Relaxed crystal structures

In2O(PO4) (P-1), relaxed in HSEsol:
{"group": "P-1", "cell": {"a": 5.214, "b": 6.31, "c": 6.778, "alpha": 107.59, "beta": 109.22, "gamma": 95.8}, "sites": [["In", "2i", 0.0693, 0.2877, 0.0129], ["In", "2i", 0.3338, 0.8696, 0.7303], ["P", "2i", 0.3338, 0.3195, 0.6037], ["O", "2i", 0.1002, 0.3062, 0.3889], ["O", "2i", 0.2083, 0.1753, 0.7118], ["O", "2i", 0.2554, 0.9867, 0.0356], ["O", "2i", 0.4218, 0.7683, 0.4388], ["O", "2i", 0.4447, 0.5647, 0.7744]]}
